Relaxed point defects in Zn2LiGaO4 (Pmn21)

Each is one defect in a periodic cell, named by the atoms that it adds and removes. Nearby atoms may have rearranged, and its site needn't be the most stable one. Unless it was free, the lattice is the bulk crystal's, which may come from another functional.

O in place of one Ga atom (Ga7Li8O33Zn16, charge -4, atomic moments summing to 0.9 μB), loosely relaxed in r2SCAN:
64
Lattice="6.4156 5.4975 -5.1152 6.4156 -5.4975 -5.1152 -6.4156 5.4975 -5.1152" pbc="T T T"
Zn 4.975 3.854 -12.863
Zn 7.855 3.854 -12.864
Li 3.215 6.438 -12.779
O 6.414 5.102 -12.464
O 1.879 9.171 -10.974
O 6.416 0.982 -10.854
O 3.176 0.849 -10.815
O 9.656 0.849 -10.816
O 4.637 3.71 -10.774
O 8.196 3.71 -10.776
O 1.622 3.77 -10.798
O 3.117 6.405 -10.799
Li 6.417 4.642 -10.583
Zn 4.745 1.847 -10.256
Zn 8.087 1.847 -10.255
Ga 3.145 4.649 -10.219
Li 0 4.653 -10.199
Zn 1.497 1.804 -10.143
Zn 1.524 7.495 -10.043
O -0.001 9.068 -9.135
O 3.194 -0.93 -8.372
O 9.636 -0.93 -8.373
O 3.185 4.674 -8.371
O 4.905 1.752 -8.279
O 7.924 1.752 -8.279
O -1.83 1.955 -8.306
O 1.825 1.954 -8.304
O 6.415 -0.817 -8.219
O -0.001 4.744 -8.243
O -1.614 7.245 -8.079
O 1.613 7.245 -8.08
O 6.416 4.567 -8.012
Zn 4.723 3.641 -7.798
Zn 8.109 3.641 -7.798
Li 3.2 0.941 -7.663
Zn -1.565 3.683 -7.681
Zn 1.564 3.683 -7.68
Zn 4.794 -1.811 -7.634
Zn 8.036 -1.81 -7.635
Ga 6.415 0.933 -7.611
Li -3.248 6.436 -7.617
Li 3.247 6.436 -7.617
Ga 0 6.483 -7.604
O 6.416 -4.47 -5.997
O 4.536 3.674 -5.859
O 6.416 1.009 -5.758
O 4.795 -1.727 -5.683
O 3.3 0.908 -5.683
O -1.606 3.76 -5.671
O 1.607 3.76 -5.671
Li 6.416 4.576 -5.618
Zn -1.649 1.837 -5.182
Zn 1.65 1.838 -5.182
Ga 3.271 -0.848 -5.103
Ga -3.162 4.613 -5.113
Li 0 4.63 -5.067
Ga 3.163 4.613 -5.113
Zn 4.919 -3.693 -5.029
O 0.001 0.914 -4.957
Zn 4.893 1.999 -4.927
O 3.229 -0.822 -3.255
O -1.633 1.864 -3.11
O 1.633 1.864 -3.109
Ga 0 0.948 -2.877

Li in place of one O atom (Ga8Li9O31Zn16, charge +1), relaxed in r2SCAN:
64
Lattice="6.4156 5.4975 -5.1152 6.4156 -5.4975 -5.1152 -6.4156 5.4975 -5.1152" pbc="T T T"
O 6.415 4.826 -13.24
Zn 4.832 3.76 -12.787
Zn 7.998 3.759 -12.787
O 3.104 0.82 -10.887
O 9.729 0.819 -10.887
O 6.416 1.056 -10.927
O 1.73 3.726 -10.856
O 4.825 3.726 -10.764
O 8.006 3.725 -10.763
O 3.288 6.385 -10.847
O 1.656 9.212 -10.781
Zn 4.659 1.761 -10.358
Zn 8.173 1.758 -10.359
Li 6.413 4.861 -10.436
Ga 3.247 4.622 -10.254
Zn 1.556 1.86 -10.216
Zn 1.647 7.316 -10.228
Li -0.001 10.152 -10.168
Li 6.42 3.035 -9.394
O 3.211 -0.886 -8.362
O 9.618 -0.886 -8.363
O 4.962 1.917 -8.362
O 7.871 1.917 -8.361
O 3.213 4.621 -8.397
O 6.416 4.662 -8.359
O 6.414 -0.8 -8.282
O -1.517 1.883 -8.257
O 1.516 1.884 -8.258
O -0.001 4.753 -8.304
O -1.54 7.371 -8.247
O 1.538 7.37 -8.246
Li 3.251 6.466 -7.763
Zn 4.822 -1.819 -7.718
Zn 8.007 -1.82 -7.72
Ga 6.416 0.938 -7.68
Li 3.207 0.987 -7.712
Li 9.625 0.987 -7.713
Zn -1.594 3.775 -7.707
Zn 1.592 3.776 -7.707
Ga -0.002 6.492 -7.682
Zn 4.76 3.759 -7.607
Zn 8.071 3.758 -7.605
Ga 0 1.095 -7.469
O 6.416 -4.536 -5.878
O 6.416 0.987 -5.828
O 4.684 -1.772 -5.739
O 3.127 0.887 -5.732
O 4.76 3.714 -5.666
O -1.678 3.764 -5.723
O 1.676 3.764 -5.724
Zn -1.428 1.854 -5.269
Zn 1.425 1.853 -5.271
Li 6.415 -0.879 -5.162
Zn 4.861 -3.638 -5.1
Ga 3.168 -0.874 -5.137
Zn 4.767 1.817 -5.114
Ga -3.221 4.586 -5.101
Ga 3.22 4.585 -5.102
Li -0.001 4.655 -5.14
O 3.201 -0.877 -3.281
O -1.489 1.822 -3.277
O 1.487 1.822 -3.278
Ga -0.001 0.932 -2.611
Li 3.164 0.969 -2.648

Li in place of one O atom (Ga8Li9O31Zn16, charge +3), loosely relaxed in r2SCAN:
64
Lattice="6.4156 5.4975 -5.1152 6.4156 -5.4975 -5.1152 -6.4156 5.4975 -5.1152" pbc="T T T"
O 6.415 4.7 -13.227
Zn 4.732 3.644 -12.852
Zn 8.098 3.644 -12.853
Li 6.417 4.803 -11.337
O 6.415 0.989 -10.951
O 3.217 0.839 -10.899
O 9.614 0.841 -10.901
O 1.738 3.826 -10.826
O 4.86 3.769 -10.808
O 7.97 3.771 -10.807
O 3.296 6.375 -10.832
O 1.719 9.183 -10.727
Zn 4.773 1.798 -10.305
Zn 8.057 1.799 -10.305
Zn 1.781 1.981 -10.344
Ga 3.296 4.627 -10.208
Zn 1.602 7.272 -10.247
Li 6.413 3.518 -9.495
Ga -0.002 0.965 -8.577
O 3.229 -0.88 -8.366
O 9.6 -0.881 -8.367
O 3.21 4.585 -8.365
O 6.415 -0.76 -8.323
O -1.57 1.839 -8.341
O 1.567 1.839 -8.341
O 4.924 1.915 -8.337
O 7.906 1.915 -8.337
O -0.001 4.676 -8.287
O -1.541 7.291 -8.275
O 1.539 7.291 -8.276
O 6.415 4.67 -8.038
Zn 4.857 -1.697 -7.656
Zn 7.973 -1.696 -7.655
Li 3.201 0.976 -7.698
Ga 6.415 0.985 -7.72
Li 9.629 0.975 -7.698
Zn -1.583 3.705 -7.694
Zn 1.582 3.705 -7.694
Ga -0.001 6.419 -7.691
Li 3.182 6.394 -7.695
Zn 4.73 3.709 -7.554
Zn 8.1 3.709 -7.554
O 6.416 0.97 -5.866
O 4.677 -1.672 -5.712
O 3.119 0.879 -5.716
O -1.661 3.729 -5.703
O 1.662 3.728 -5.702
O 6.416 -4.508 -5.557
O 4.696 3.686 -5.611
Zn 4.634 -3.517 -5.229
Li 6.415 4.401 -5.191
Li 0 4.636 -5.154
Ga 3.12 -0.869 -5.093
Li 6.415 -0.863 -5.126
Zn 4.814 1.774 -5.131
Ga -3.191 4.632 -5.1
Ga 3.19 4.635 -5.101
Zn -1.876 2.032 -4.884
Zn 1.877 2.032 -4.883
O 3.204 -0.913 -3.25
O -1.491 1.84 -3.023
O 1.492 1.842 -3.022
Li 3.233 0.895 -2.579
Ga 0 0.921 -2.389

Li in place of one Ga atom (Ga7Li9O32Zn16, charge -2), relaxed in r2SCAN:
64
Lattice="6.4156 5.4975 -5.1152 6.4156 -5.4975 -5.1152 -6.4156 5.4975 -5.1152" pbc="T T T"
O 6.415 4.616 -13.464
Zn 4.88 3.766 -12.792
Zn 7.95 3.767 -12.793
Li 3.243 6.415 -12.799
O 6.416 0.953 -10.903
O 3.188 0.832 -10.837
O 9.643 0.833 -10.838
O 1.665 3.697 -10.817
O 4.706 3.69 -10.802
O 8.125 3.691 -10.802
O 3.17 6.334 -10.819
O 1.691 9.196 -10.832
Li 6.418 4.603 -10.274
Zn 4.773 1.815 -10.234
Zn 8.059 1.816 -10.236
Li 0 4.581 -10.224
Ga 3.186 4.584 -10.221
Zn 1.611 7.339 -10.191
Li 0 10.112 -10.224
Zn 1.559 1.793 -10.135
O 3.223 -0.953 -8.366
O 9.608 -0.953 -8.366
O 3.198 4.584 -8.363
O 6.415 -0.84 -8.256
O 4.896 1.787 -8.254
O 7.934 1.787 -8.256
O 6.416 4.631 -8.268
O -0.001 4.691 -8.258
O -1.617 1.815 -8.241
O 1.616 1.815 -8.241
O -1.538 7.304 -8.222
O 1.537 7.305 -8.222
Zn 4.815 -1.853 -7.673
Zn 8.015 -1.853 -7.673
Li -0.001 0.904 -7.654
Li 3.172 0.916 -7.683
Ga 6.416 0.909 -7.653
Zn -1.573 3.618 -7.683
Zn 1.572 3.618 -7.684
Zn 4.797 3.677 -7.692
Zn 8.034 3.676 -7.692
Ga 0 6.432 -7.65
Li 3.216 6.425 -7.683
O 6.416 -4.541 -5.879
O 6.416 0.954 -5.794
O 4.751 -1.799 -5.702
O 3.246 0.836 -5.704
O 0.001 0.88 -5.724
O -1.679 3.721 -5.689
O 1.68 3.721 -5.689
O 4.726 3.699 -5.716
Zn -1.568 1.786 -5.219
Zn 1.568 1.787 -5.22
Ga 3.229 -0.913 -5.105
Zn 4.805 1.842 -5.077
Ga -3.209 4.587 -5.106
Li 0 4.578 -5.12
Ga 3.209 4.588 -5.107
Zn 4.856 -3.703 -5.021
O 3.217 -0.912 -3.247
O -1.542 1.792 -3.177
O 1.541 1.792 -3.177
Ga -0.001 0.914 -2.623
Li 3.198 0.928 -2.567

Li in place of one Ga atom (Ga7Li9O32Zn16, charge -1, atomic moments summing to 0.9 μB), loosely relaxed in r2SCAN:
64
Lattice="6.4156 5.4975 -5.1152 6.4156 -5.4975 -5.1152 -6.4156 5.4975 -5.1152" pbc="T T T"
O 6.414 4.612 -13.45
Zn 4.872 3.74 -12.796
Zn 7.956 3.743 -12.792
Li 3.246 6.406 -12.794
O 6.416 0.951 -10.905
O 3.185 0.837 -10.821
O 9.642 0.831 -10.832
O 1.671 3.696 -10.81
O 4.714 3.691 -10.81
O 8.123 3.688 -10.809
O 3.191 6.338 -10.821
O 1.689 9.196 -10.829
Li 6.42 4.598 -10.275
Zn 1.566 1.796 -10.162
Zn 4.783 1.817 -10.232
Zn 8.051 1.815 -10.232
Ga 3.197 4.584 -10.227
Zn 1.615 7.333 -10.201
O 3.213 -0.954 -8.363
O 9.616 -0.954 -8.364
O 3.198 4.571 -8.366
O 6.416 -0.839 -8.255
O -1.597 1.836 -8.265
O 1.591 1.835 -8.254
O 4.887 1.786 -8.252
O 7.94 1.788 -8.253
O 6.415 4.638 -8.27
O 0 4.685 -8.254
O -1.536 7.299 -8.228
O 1.536 7.301 -8.231
Zn 4.817 -1.846 -7.672
Zn 8.014 -1.844 -7.668
Li 3.167 0.906 -7.671
Ga 6.414 0.91 -7.655
Zn -1.578 3.645 -7.687
Zn 1.58 3.648 -7.681
Zn 4.808 3.676 -7.688
Zn 8.024 3.677 -7.687
Ga 0.001 6.432 -7.651
Li 3.216 6.422 -7.684
Li -0.012 0.876 -7.647
O 6.413 -4.534 -5.87
O 6.418 0.953 -5.796
O 4.746 -1.799 -5.701
O 3.23 0.84 -5.7
O 0.006 0.896 -5.73
O -1.68 3.72 -5.697
O 1.679 3.716 -5.693
O 4.725 3.697 -5.715
Zn -1.566 1.804 -5.201
Zn 1.574 1.799 -5.184
Zn 4.838 -3.701 -5.053
Ga 3.222 -0.914 -5.109
Li 6.415 -0.914 -5.114
Zn 4.805 1.836 -5.084
Ga -3.211 4.582 -5.105
Li 0 4.58 -5.118
Ga 3.209 4.581 -5.106
Li 6.412 4.61 -5.112
O 3.217 -0.924 -3.247
O -1.539 1.794 -3.18
O 1.543 1.796 -3.163
Ga 0.001 0.917 -2.617
Li 3.201 0.924 -2.56

Zn in place of one O atom (Ga8Li8O31Zn17, charge +2), loosely relaxed in r2SCAN:
64
Lattice="6.4156 5.4975 -5.1152 6.4156 -5.4975 -5.1152 -6.4156 5.4975 -5.1152" pbc="T T T"
O 6.416 4.748 -13.321
Zn 4.813 3.732 -12.828
Zn 8.018 3.729 -12.827
O 3.122 0.826 -10.88
O 9.709 0.824 -10.879
O 6.415 1.066 -10.932
O 3.242 6.375 -10.86
O 1.736 3.702 -10.844
O 4.862 3.797 -10.774
O 7.97 3.795 -10.771
O 1.666 9.214 -10.792
Zn 6.419 5.141 -10.477
Zn 4.674 1.771 -10.364
Zn 8.156 1.767 -10.364
Zn 1.57 1.845 -10.202
Ga 3.223 4.626 -10.247
Zn 1.618 7.322 -10.229
Li -0.001 10.123 -10.206
Li 6.418 3.022 -9.377
O 3.215 -0.886 -8.367
O 9.614 -0.886 -8.368
O 4.97 1.938 -8.38
O 7.86 1.938 -8.38
O 3.207 4.616 -8.396
O 6.416 4.707 -8.396
O 6.414 -0.796 -8.285
O -0.001 4.735 -8.303
O -1.514 1.856 -8.225
O 1.517 1.859 -8.228
O -1.544 7.349 -8.247
O 1.542 7.347 -8.247
Zn 4.824 -1.799 -7.701
Zn 8.005 -1.8 -7.705
Ga 6.415 0.943 -7.69
Li 3.226 0.98 -7.715
Li 9.605 0.98 -7.718
Zn -1.587 3.762 -7.704
Zn 1.587 3.764 -7.705
Ga -0.002 6.474 -7.687
Li 3.24 6.455 -7.738
Ga 0.003 1.006 -7.584
Zn 4.748 3.759 -7.61
Zn 8.084 3.758 -7.608
O 6.417 -4.547 -5.843
O 6.415 0.977 -5.841
O 4.681 -1.797 -5.726
O 3.172 0.876 -5.743
O -1.669 3.737 -5.719
O 1.669 3.735 -5.72
O 4.751 3.716 -5.678
Li 6.415 -0.89 -5.161
Zn -1.57 1.864 -5.191
Zn 1.555 1.858 -5.201
Zn 4.847 -3.656 -5.085
Ga 3.194 -0.873 -5.129
Zn 4.794 1.824 -5.113
Ga -3.212 4.589 -5.106
Li -0.001 4.644 -5.135
Ga 3.211 4.585 -5.106
O 3.208 -0.883 -3.28
O -1.502 1.827 -3.228
O 1.498 1.828 -3.234
Ga -0.001 0.964 -2.567
Li 3.174 0.959 -2.627

Zn in place of one O atom (Ga8Li8O31Zn17, charge +4), loosely relaxed in r2SCAN:
64
Lattice="6.4156 5.4975 -5.1152 6.4156 -5.4975 -5.1152 -6.4156 5.4975 -5.1152" pbc="T T T"
Zn 4.716 3.678 -12.804
Zn 8.116 3.678 -12.811
O 6.415 4.826 -12.767
O 3.157 0.831 -10.928
O 9.666 0.834 -10.925
O 6.415 1.07 -10.938
O 1.688 3.794 -10.859
O 3.257 6.375 -10.863
O 4.747 3.719 -10.762
O 8.099 3.723 -10.774
O 1.672 9.211 -10.807
Zn 6.425 4.705 -10.681
Zn 1.679 1.939 -10.378
Zn 4.697 1.727 -10.31
Zn 8.128 1.737 -10.305
Zn 1.586 7.314 -10.258
Ga 3.186 4.643 -10.211
Li 6.397 2.926 -9.155
O 3.216 -0.87 -8.399
O 9.617 -0.868 -8.394
O -1.578 1.875 -8.356
O 1.572 1.877 -8.355
O 3.177 4.63 -8.374
O 6.414 4.708 -8.44
O 6.416 -0.781 -8.346
Ga -0.002 1.026 -8.317
O 4.96 1.921 -8.336
O 7.857 1.926 -8.338
O -0.001 4.729 -8.274
O -1.531 7.356 -8.283
O 1.527 7.357 -8.288
Zn 4.846 -1.72 -7.698
Zn 7.986 -1.72 -7.697
Ga 6.412 0.917 -7.666
Li 3.216 0.984 -7.718
Li 9.619 0.984 -7.719
Zn -1.569 3.745 -7.692
Zn 1.567 3.746 -7.691
Li 3.183 6.44 -7.719
Ga 0 6.475 -7.688
Zn 4.698 3.752 -7.62
Zn 8.123 3.757 -7.629
O 6.415 0.95 -5.833
O 6.415 -4.586 -5.696
O 4.739 -1.704 -5.745
O 3.162 0.878 -5.749
O -1.677 3.741 -5.716
O 1.68 3.741 -5.714
O 4.743 3.716 -5.686
Zn 4.733 -3.56 -5.265
Li 6.417 4.48 -5.272
Li 0 4.647 -5.168
Ga 3.241 -0.854 -5.098
Li 6.419 -0.87 -5.117
Zn 4.831 1.818 -5.138
Ga -3.224 4.624 -5.134
Ga 3.223 4.629 -5.129
Zn -1.89 2.024 -4.944
Zn 1.891 2.023 -4.945
O 3.238 -0.869 -3.261
O -1.505 1.834 -3.091
O 1.502 1.834 -3.093
Li 3.227 0.94 -2.605
Ga -0.002 0.914 -2.51

Zn in place of one O atom (Ga8Li8O31Zn17, charge -2), loosely relaxed in r2SCAN:
64
Lattice="6.4156 5.4975 -5.1152 6.4156 -5.4975 -5.1152 -6.4156 5.4975 -5.1152" pbc="T T T"
O 6.501 4.684 -13.338
Zn 4.85 3.851 -12.707
Zn 8.154 3.913 -12.583
O 1.637 3.687 -10.879
O 9.656 0.764 -10.847
O 3.187 0.884 -10.847
O 6.503 1.074 -10.832
O 3.127 6.315 -10.785
O 1.621 9.193 -10.78
O 4.709 3.81 -10.721
O 8.283 3.851 -10.631
Zn 4.797 1.879 -10.326
Zn 8.188 1.938 -10.252
Zn 1.596 1.839 -10.171
Li 6.481 4.589 -10.161
Li -0.009 10.046 -10.177
Ga 3.114 4.575 -10.148
Zn 1.565 7.339 -10.103
Zn -0.5 4.928 -8.993
O 9.606 -0.929 -8.364
O 3.236 -0.78 -8.439
O 4.883 1.815 -8.336
O 7.99 1.779 -8.3
O 3.066 4.49 -8.298
O 6.41 -0.875 -8.194
O -1.635 1.547 -8.236
O 1.567 1.806 -8.224
O 6.341 4.596 -8.218
O 1.759 7.573 -8.137
O -1.493 7.483 -8.036
Zn 4.692 -1.939 -7.947
Zn 8.072 -1.915 -7.775
Ga 6.422 0.962 -7.794
Ga 0.03 0.948 -7.67
Li 3.255 0.975 -7.657
Li -3.158 6.39 -7.651
Li 3.221 6.379 -7.665
Li 9.539 0.847 -7.629
Zn -1.559 3.44 -7.572
Zn 4.712 3.64 -7.627
Zn 7.956 3.634 -7.648
Zn 1.225 3.796 -7.605
Ga 0.216 6.605 -7.606
Li 6.333 -1.059 -6.155
O 4.659 -2.04 -6.023
O 6.498 0.97 -5.943
O 6.441 -4.605 -5.785
O 0.005 0.91 -5.807
O 3.254 0.853 -5.717
O 4.744 3.616 -5.644
O -1.727 3.659 -5.59
O 1.651 3.674 -5.62
Zn -1.636 1.725 -5.162
Zn 1.651 1.755 -5.158
Ga -3.275 4.623 -5.169
Zn 4.812 -3.714 -5.086
Ga 3.216 4.529 -5.111
Li -0.002 4.63 -5.135
Ga 3.592 -0.858 -4.916
Zn 4.886 1.699 -4.931
O -1.514 1.656 -3.21
O 1.525 1.713 -3.154
O 3.179 -1.01 -3.015
Ga 0.005 0.849 -2.526

Zn in place of one O atom (Ga8Li8O31Zn17, charge +3, atomic moments summing to 0.6 μB), loosely relaxed in r2SCAN:
64
Lattice="6.4156 5.4975 -5.1152 6.4156 -5.4975 -5.1152 -6.4156 5.4975 -5.1152" pbc="T T T"
O 6.415 4.708 -13.28
Zn 4.779 3.698 -12.829
Zn 8.051 3.698 -12.828
O 3.127 0.84 -10.883
O 9.704 0.84 -10.883
O 6.415 1.068 -10.934
O 3.223 6.367 -10.874
O 1.72 3.72 -10.84
O 4.841 3.796 -10.785
O 7.99 3.795 -10.785
O 1.666 9.215 -10.79
Zn 6.415 5.019 -10.479
Zn 4.685 1.766 -10.359
Zn 8.146 1.766 -10.359
Zn 1.584 1.867 -10.247
Ga 3.21 4.625 -10.238
Zn 1.59 7.323 -10.233
Li 0 10.094 -10.222
Li 6.416 2.976 -9.306
O 3.218 -0.885 -8.371
O 9.612 -0.884 -8.371
O 4.971 1.934 -8.376
O 7.86 1.934 -8.376
O 3.209 4.618 -8.393
O 6.415 4.703 -8.407
O 6.415 -0.798 -8.299
O -0.001 4.729 -8.297
O -1.546 7.333 -8.257
O 1.544 7.333 -8.257
O -1.534 1.862 -8.241
O 1.533 1.863 -8.24
Ga -0.001 0.994 -7.796
Zn 4.831 -1.776 -7.692
Zn 7.999 -1.776 -7.693
Ga 6.415 0.932 -7.69
Li 3.245 0.978 -7.725
Li 9.585 0.978 -7.725
Zn -1.589 3.775 -7.703
Zn 1.588 3.775 -7.704
Li 3.227 6.445 -7.725
Ga -0.001 6.469 -7.687
Zn 4.736 3.751 -7.604
Zn 8.094 3.751 -7.604
O 6.416 -4.555 -5.825
O 3.193 0.869 -5.759
O 6.416 0.962 -5.846
O 4.695 -1.777 -5.725
O 4.751 3.718 -5.675
O -1.676 3.756 -5.723
O 1.676 3.756 -5.724
Zn 4.831 -3.63 -5.132
Ga 3.204 -0.873 -5.123
Li 6.415 -0.886 -5.149
Zn 4.825 1.826 -5.117
Zn -1.749 1.945 -5.105
Zn 1.749 1.944 -5.106
Ga -3.224 4.61 -5.107
Ga 3.224 4.611 -5.107
Li 0 4.651 -5.141
O 3.206 -0.879 -3.278
O -1.503 1.829 -3.2
O 1.501 1.829 -3.201
Ga -0.001 0.949 -2.558
Li 3.187 0.948 -2.61

Zn in place of one Ga atom (Ga7Li8O32Zn17, charge -1), loosely relaxed in r2SCAN:
64
Lattice="6.4156 5.4975 -5.1152 6.4156 -5.4975 -5.1152 -6.4156 5.4975 -5.1152" pbc="T T T"
O 6.415 4.559 -13.444
Zn 4.837 3.694 -12.79
Zn 7.993 3.694 -12.791
O 6.416 0.948 -10.915
O 3.202 0.833 -10.838
O 9.63 0.834 -10.838
O 1.674 3.711 -10.82
O 4.721 3.695 -10.806
O 8.11 3.696 -10.806
O 3.193 6.338 -10.824
O 1.688 9.196 -10.825
Zn 1.596 1.818 -10.2
Zn 4.787 1.816 -10.232
Zn 8.044 1.816 -10.232
Ga 3.2 4.59 -10.224
Li 6.418 4.589 -10.245
Zn 1.613 7.328 -10.213
O 3.214 -0.948 -8.367
O 9.616 -0.948 -8.367
O 3.211 4.578 -8.368
O 6.415 -0.834 -8.269
O -1.624 1.834 -8.272
O 1.622 1.834 -8.271
O 4.894 1.792 -8.255
O 7.936 1.792 -8.256
O 6.415 4.649 -8.262
O -0.001 4.67 -8.263
O -1.537 7.28 -8.241
O 1.536 7.28 -8.241
Zn 4.821 -1.83 -7.676
Zn 8.01 -1.83 -7.676
Zn -0.001 0.896 -7.668
Li 3.198 0.916 -7.684
Ga 6.416 0.912 -7.659
Li 9.633 0.917 -7.685
Zn -1.595 3.66 -7.679
Zn 1.595 3.66 -7.679
Zn 4.809 3.677 -7.685
Zn 8.022 3.677 -7.685
Ga -0.001 6.414 -7.659
Li 3.214 6.416 -7.681
O 6.416 -4.548 -5.834
O 6.416 0.949 -5.802
O 4.742 -1.786 -5.704
O 3.224 0.841 -5.709
O 0 0.914 -5.702
O -1.68 3.713 -5.692
O 1.681 3.714 -5.692
O 4.728 3.7 -5.71
Zn 4.819 -3.679 -5.085
Ga 3.216 -0.908 -5.109
Li 6.415 -0.912 -5.115
Zn -1.597 1.811 -5.143
Zn 1.597 1.812 -5.144
Zn 4.803 1.831 -5.098
Ga -3.21 4.587 -5.109
Li 0 4.583 -5.126
Ga 3.21 4.588 -5.109
Li 6.416 4.588 -5.126
O 3.203 -0.919 -3.253
O -1.535 1.796 -3.141
O 1.535 1.796 -3.142
Ga 0 0.914 -2.576
Li 3.201 0.918 -2.566

Ga in place of one O atom (Ga9Li8O31Zn16, charge +1), loosely relaxed in r2SCAN:
64
Lattice="6.4156 5.4975 -5.1152 6.4156 -5.4975 -5.1152 -6.4156 5.4975 -5.1152" pbc="T T T"
O 6.415 4.639 -13.356
Zn 8.033 3.749 -12.75
Zn 4.796 3.75 -12.749
O 6.415 0.925 -11.068
O 3.189 0.858 -10.834
O 9.642 0.859 -10.834
O 4.636 3.755 -10.774
O 8.197 3.754 -10.775
O 3.154 6.339 -10.772
O 1.697 9.256 -10.822
O 1.457 3.8 -10.628
Zn 4.819 1.838 -10.37
Zn 8.012 1.838 -10.371
Zn 1.614 1.785 -10.159
Li 6.416 4.576 -10.219
Zn 1.589 7.393 -10.197
Li 0 10.08 -10.207
Ga 3.123 4.609 -10.142
Ga 0.001 4.28 -9.072
O 4.846 1.86 -8.379
O 7.984 1.86 -8.38
O 3.264 -0.925 -8.328
O 9.566 -0.921 -8.327
O 3.087 4.517 -8.284
O 6.415 4.653 -8.256
O -1.623 1.591 -8.197
O 1.624 1.588 -8.197
O -1.587 7.403 -8.234
O 1.581 7.4 -8.234
O 6.415 -0.777 -8.118
Ga -0.003 6.432 -7.882
Ga 6.415 1.108 -7.833
Zn 4.804 -1.875 -7.722
Zn 8.028 -1.875 -7.723
Zn 4.792 3.705 -7.675
Zn 8.038 3.705 -7.676
Li -3.164 6.407 -7.657
Li 3.161 6.406 -7.657
Ga 0 0.877 -7.625
Li 3.307 0.866 -7.634
Li 9.523 0.87 -7.634
Zn -1.674 3.405 -7.481
Zn 1.673 3.403 -7.483
Li 6.417 -0.658 -6.224
O 6.416 1.166 -5.977
O 6.416 -4.544 -5.752
O 0 0.94 -5.762
O 3.263 0.841 -5.657
O 4.719 3.759 -5.706
O -1.679 3.678 -5.578
O 1.68 3.677 -5.579
O 4.96 -1.699 -5.512
Zn 1.63 1.75 -5.051
Zn -1.629 1.75 -5.05
Zn 4.827 1.895 -5.082
Ga -3.213 4.625 -5.072
Li 0.001 4.615 -5.115
Ga 3.213 4.625 -5.072
Zn 4.801 -3.713 -5.044
Ga 3.293 -0.889 -5.027
O 3.328 -0.981 -3.169
O -1.529 1.761 -3.069
O 1.527 1.762 -3.07
Ga -0.001 0.878 -2.482

Ga in place of one O atom (Ga9Li8O31Zn16, charge +3), loosely relaxed in r2SCAN:
64
Lattice="6.4156 5.4975 -5.1152 6.4156 -5.4975 -5.1152 -6.4156 5.4975 -5.1152" pbc="T T T"
O 6.414 4.707 -13.315
Zn 4.79 3.712 -12.852
Zn 8.04 3.714 -12.855
O 3.128 0.837 -10.881
O 9.702 0.84 -10.88
O 6.416 1.072 -10.934
O 3.226 6.374 -10.87
O 1.749 3.699 -10.844
O 4.91 3.846 -10.766
O 7.922 3.849 -10.769
O 1.662 9.219 -10.798
Ga 6.414 5.075 -10.455
Zn 4.686 1.755 -10.363
Zn 8.145 1.764 -10.364
Zn 1.579 1.848 -10.215
Ga 3.215 4.636 -10.242
Zn 1.605 7.327 -10.226
Li 0 10.105 -10.226
Li 6.41 2.938 -9.285
O 6.414 4.727 -8.471
O 3.218 -0.882 -8.373
O 9.611 -0.882 -8.372
O 4.976 1.936 -8.379
O 7.852 1.937 -8.379
O 3.208 4.616 -8.398
O 6.415 -0.802 -8.286
O -0.001 4.731 -8.305
O -1.522 1.854 -8.222
O 1.519 1.852 -8.222
O -1.547 7.339 -8.244
O 1.545 7.34 -8.245
Zn 4.823 -1.792 -7.702
Zn 8.006 -1.791 -7.699
Ga 6.415 0.926 -7.675
Ga -0.002 0.976 -7.701
Li 3.243 0.981 -7.724
Li 9.585 0.98 -7.722
Zn -1.585 3.768 -7.706
Zn 1.583 3.767 -7.707
Ga 0 6.469 -7.69
Li 3.23 6.45 -7.73
Zn 4.722 3.745 -7.603
Zn 8.107 3.745 -7.606
O 6.414 -4.557 -5.833
O 3.192 0.878 -5.754
O 6.416 0.969 -5.833
O 4.668 -1.795 -5.73
O -1.672 3.747 -5.723
O 1.674 3.749 -5.724
O 4.753 3.724 -5.681
Li 6.415 -0.899 -5.159
Zn 4.835 -3.645 -5.1
Ga 3.201 -0.86 -5.128
Zn 4.813 1.832 -5.11
Zn -1.668 1.908 -5.147
Zn 1.677 1.914 -5.141
Ga -3.218 4.601 -5.111
Ga 3.217 4.605 -5.109
Li 0.001 4.652 -5.135
O 3.206 -0.881 -3.284
O -1.505 1.825 -3.213
O 1.503 1.826 -3.211
Ga -0.001 0.973 -2.556
Li 3.183 0.952 -2.615
